Relaxed structures from a DFT study of the aqueous cleavage of the Si-O bond of C6H18O3Si3 (SMILES C[Si]1(C)O[Si](C)(C)[O:2][Si:1](C)(C)O1, between its mapped atoms) by water; 3 further explicit waters

They can include metastable forms and fragments. Learned potentials proposed many of the starting structures.

The reactants' complex (6 C, 26 H, 7 O and 3 Si atoms, singlet), relaxed in B3LYP-D4 in a continuum of water:
42
pbc="F F F"
C 3.016 0.502 1.993
Si 1.502 -0.331 1.331
C 1.487 -2.159 1.605
O 0.158 0.357 2.009
Si -1.153 1.19 1.437
C -2.709 0.289 1.867
C -1.105 2.925 2.077
O -0.971 1.202 -0.225
Si 0.43 1.072 -1.126
C 1.287 2.713 -1.152
C 0.024 0.412 -2.801
O 1.375 -0.025 -0.305
O -1.846 -2.431 -0.742
O -3.08 -0.088 -1.547
O -0.021 -3.409 -2.532
O 2.39 -2.131 -1.946
H 3.923 0.096 1.516
H 3.104 0.348 3.081
H 2.979 1.586 1.799
H 2.365 -2.631 1.136
H 0.581 -2.616 1.178
H 1.514 -2.384 2.684
H -2.841 0.265 2.962
H -3.588 0.789 1.429
H -2.68 -0.748 1.499
H -0.164 3.421 1.788
H -1.944 3.514 1.672
H -1.178 2.936 3.177
H 0.658 3.475 -1.64
H 1.506 3.053 -0.127
H 2.239 2.647 -1.703
H -0.66 1.098 -3.327
H -0.454 -0.577 -2.737
H 0.942 0.316 -3.403
H -2.321 -1.618 -1.041
H -1.404 -2.168 0.079
H -2.419 0.481 -1.096
H -3.905 0.054 -1.058
H 0 -4.365 -2.377
H -0.686 -3.06 -1.886
H 2.092 -1.389 -1.384
H 1.558 -2.61 -2.162

The products' complex (6 C, 26 H, 7 O and 3 Si atoms, singlet), relaxed in B3LYP-D4 in a continuum of water:
42
pbc="F F F"
C -2.419 -1.175 1.143
Si -1.617 -0.626 -0.435
C -2.567 -1.125 -1.945
O -0.091 -1.289 -0.489
Si 1.335 -0.989 -1.295
C 2.252 -2.583 -1.493
C 0.985 -0.132 -2.903
O 2.256 -0.016 -0.304
Si -0.71 2.301 0.274
C -1.859 3 1.552
C -0.21 3.501 -1.044
O -1.447 1.012 -0.45
O 0.372 0.362 3.26
O 0.695 1.777 1.003
O 0.748 -2.126 2.185
O 3.404 -1.39 1.797
H -3.451 -0.79 1.194
H -1.87 -0.8 2.019
H -2.46 -2.275 1.204
H -2.064 -0.778 -2.861
H -3.582 -0.697 -1.923
H -2.66 -2.222 -1.997
H 2.369 -3.094 -0.525
H 3.255 -2.406 -1.914
H 1.708 -3.256 -2.176
H 0.355 -0.76 -3.553
H 0.466 0.826 -2.742
H 1.928 0.075 -3.434
H -1.408 3.868 2.059
H -2.804 3.325 1.087
H -2.099 2.241 2.315
H 0.268 4.391 -0.605
H 0.502 3.034 -1.743
H -1.089 3.831 -1.621
H 0.44 -0.57 2.929
H -0.541 0.455 3.569
H 1.761 0.711 0.155
H 0.587 1.283 1.864
H 0.412 -1.959 1.283
H 1.724 -2.016 2.104
H 4.02 -2.049 1.444
H 3.106 -0.872 1.012

An intermediate (6 C, 26 H, 7 O and 3 Si atoms, singlet), relaxed in B3LYP-D4 in a continuum of water:
42
pbc="F F F"
C 3.72 -1.316 -0.775
Si 1.958 -1.17 -0.193
C 1.5 -2.596 0.914
O 0.955 -1.227 -1.538
Si -0.077 0.012 -1.91
C 0.81 1.32 -2.884
C -1.536 -0.685 -2.817
O -0.618 0.659 -0.471
Si 0.275 1.335 0.869
C 0.07 0.525 2.564
C 1.252 2.916 0.536
O 1.695 0.278 0.486
O -2.923 -0.237 0.189
O -2.282 -2.715 0.641
O -3.349 1.242 2.173
O -1.247 2.364 1.247
H 3.975 -0.492 -1.461
H 3.882 -2.268 -1.307
H 4.419 -1.282 0.077
H 0.454 -2.514 1.247
H 1.621 -3.56 0.39
H 2.141 -2.616 1.811
H 0.135 2.161 -3.116
H 1.67 1.715 -2.322
H 1.182 0.908 -3.837
H -1.213 -1.103 -3.784
H -2.288 0.095 -3.017
H -2.018 -1.491 -2.24
H -0.425 -0.452 2.423
H 1.049 0.317 3.022
H -0.538 1.108 3.271
H 1.324 3.507 1.465
H 2.27 2.735 0.161
H 0.721 3.55 -0.194
H -2.021 0.173 -0.098
H -2.717 -1.205 0.413
H -1.526 -2.899 0.059
H -1.934 -2.845 1.538
H -3.146 0.834 3.029
H -3.19 0.274 1.06
H -1.531 2.895 0.489
H -2.498 1.749 1.892

A reactant or product on its own (6 C, 18 H, 3 O and 3 Si atoms, singlet), relaxed in B3LYP-D4 in a continuum of water:
30
pbc="F F F"
C -2.443 0.864 -1.904
Si -1.015 -0.213 -1.424
C -0.718 -1.6 -2.616
O 0.356 0.711 -1.304
Si 1.426 1.032 -0.079
C 1.45 2.853 0.254
C 3.09 0.353 -0.527
O 0.846 0.234 1.253
Si -0.447 -0.768 1.522
C -1.533 -0.03 2.829
C 0.168 -2.46 1.957
O -1.278 -0.835 0.089
H -3.375 0.276 -1.952
H -2.584 1.676 -1.173
H -2.274 1.316 -2.895
H 0.139 -2.213 -2.293
H -0.503 -1.209 -3.624
H -1.604 -2.253 -2.684
H 0.443 3.216 0.518
H 2.131 3.088 1.088
H 1.795 3.407 -0.634
H 3.029 -0.73 -0.72
H 3.48 0.844 -1.434
H 3.813 0.519 0.289
H -2.419 -0.661 3.003
H -0.986 0.06 3.782
H -1.876 0.974 2.531
H 0.757 -2.434 2.888
H 0.808 -2.859 1.154
H -0.675 -3.156 2.104

A reactant or product on its own (6 C, 20 H, 4 O and 3 Si atoms, singlet), relaxed in B3LYP-D4 in a continuum of water:
33
pbc="F F F"
C 3.647 -0.279 1.334
Si 1.8 -0.149 1.323
C 1.082 0.863 2.697
O 1.119 -1.671 1.513
O 1.338 0.448 -0.14
Si 0.079 1.185 -0.923
C 0.365 0.998 -2.745
C -0.04 2.954 -0.384
O -1.317 0.426 -0.483
Si -1.993 -1.068 -0.261
C -3.835 -0.902 -0.351
C -1.287 -2.237 -1.524
O -1.635 -1.598 1.271
H 4.005 -0.689 2.292
H 4 -0.938 0.523
H 4.104 0.714 1.191
H 1.375 0.458 3.679
H -0.018 0.873 2.642
H 1.438 1.904 2.634
H 1.453 -2.388 0.952
H -0.47 1.439 -3.315
H 0.448 -0.064 -3.025
H 1.293 1.509 -3.049
H -0.213 3.023 0.702
H -0.87 3.464 -0.899
H 0.892 3.495 -0.619
H -4.324 -1.876 -0.188
H -4.206 -0.199 0.413
H -4.142 -0.527 -1.341
H -1.504 -1.886 -2.547
H -0.193 -2.316 -1.417
H -1.716 -3.246 -1.408
H -0.675 -1.719 1.453
